Relaxed surfaces of Zr4ON3 (Cmmm)

Miller indices refer to the conventional cell with roughly a = 6.5 Å, b = 9.2 Å, c = 3.3 Å. A slab's termination, or an adsorbate's site, needn't be the most stable one. Unless it was free, the lattice is the bulk crystal's, which may come from another functional.

A (010) slab (9 N, 3 O and 12 Zr atoms), relaxed in r2SCAN with the first 8 atoms held:
24
Lattice="3.2521 0 0 0 6.4814 0 0 0 26.567" pbc="T T F"
Zr 1.626 3.241 12.095
N 0 1.62 12.175
N 0 4.861 12.175
Zr 1.626 0 12.255
N 1.626 0 14.472
Zr 0 1.52 14.472
O 1.626 3.241 14.472
Zr 0 4.962 14.472
N 0 1.608 7.496
N 0 4.874 7.496
Zr 1.626 0 7.701
Zr 1.626 3.241 7.685
O 1.626 0 9.915
Zr 0 1.691 9.864
N 1.626 3.241 9.868
Zr 0 4.79 9.864
Zr 1.626 0 16.703
N 0 1.607 16.764
N 0 4.875 16.764
Zr 1.626 3.241 16.855
Zr 0 1.747 18.948
Zr 0 4.734 18.948
O 1.626 0 19.022
N 1.626 3.241 19.216

A (201) slab (15 N, 5 O and 20 Zr atoms), relaxed in r2SCAN:
40
Lattice="6.4953 0 0 -0.0051 6.4953 0 0 0 24.3245" pbc="T T F"
N 2.42 2.422 7.436
N 5.67 2.434 7.483
N 2.43 5.672 7.483
O 5.674 5.679 7.562
Zr 0.86 0.86 7.689
Zr 4.006 0.861 7.711
Zr 0.858 4.006 7.711
Zr 3.977 3.98 7.724
N 0.816 0.817 9.849
Zr 2.414 2.416 9.794
N 4.05 0.791 9.887
Zr 5.704 2.389 9.876
N 0.788 4.05 9.887
O 4.064 4.067 9.943
Zr 2.384 5.706 9.876
Zr 5.711 5.716 9.899
Zr 0.756 0.757 12.07
Zr 4.102 0.763 12.162
O 2.431 2.433 12.162
N 5.679 2.433 12.162
Zr 0.759 4.103 12.162
N 2.428 5.681 12.162
N 5.676 5.681 12.162
Zr 4.106 4.109 12.254
O 0.798 0.798 14.382
N 4.074 0.815 14.437
Zr 5.653 2.477 14.449
N 0.812 4.074 14.437
Zr 5.641 5.645 14.425
Zr 2.472 5.655 14.449
Zr 2.448 2.45 14.53
N 4.046 4.049 14.475
Zr 0.885 0.886 16.601
Zr 4.004 0.86 16.613
Zr 0.856 4.005 16.613
Zr 4.002 4.005 16.636
N 5.687 2.432 16.841
N 2.427 5.689 16.841
O 5.678 5.682 16.762
N 2.442 2.444 16.889

A (130) slab (12 N, 4 O and 16 Zr atoms), relaxed in r2SCAN with the first 13 atoms held:
32
Lattice="3.2521 0 0 0 10.7531 0 0 0 26.7271" pbc="T T F"
Zr 0 3.519 11.568
Zr 1.626 8.839 11.684
O 1.626 1.963 12.304
N 0 7.34 12.304
Zr 1.626 5.841 12.923
Zr 0 0.407 13.039
N 0 4.41 13.688
N 1.626 9.786 13.688
Zr 0 8.412 14.338
Zr 1.626 2.979 14.453
N 0 1.48 15.073
O 1.626 6.856 15.073
Zr 1.626 10.734 15.693
Zr 0 1.355 7.65
N 1.626 10.638 8.103
Zr 1.626 3.861 8.915
Zr 0 9.415 8.941
N 0 2.471 9.565
O 1.626 7.887 9.559
Zr 1.626 0.987 10.178
Zr 0 6.358 10.223
N 1.626 4.928 10.896
N 0 10.27 10.934
Zr 0 5.321 15.733
N 1.626 3.901 16.534
N 0 9.294 16.469
Zr 1.626 7.86 17.005
Zr 0 2.444 17.359
O 1.626 1.168 17.548
N 0 6.5 17.782
Zr 1.626 4.919 18.431
N 0 3.73 18.955
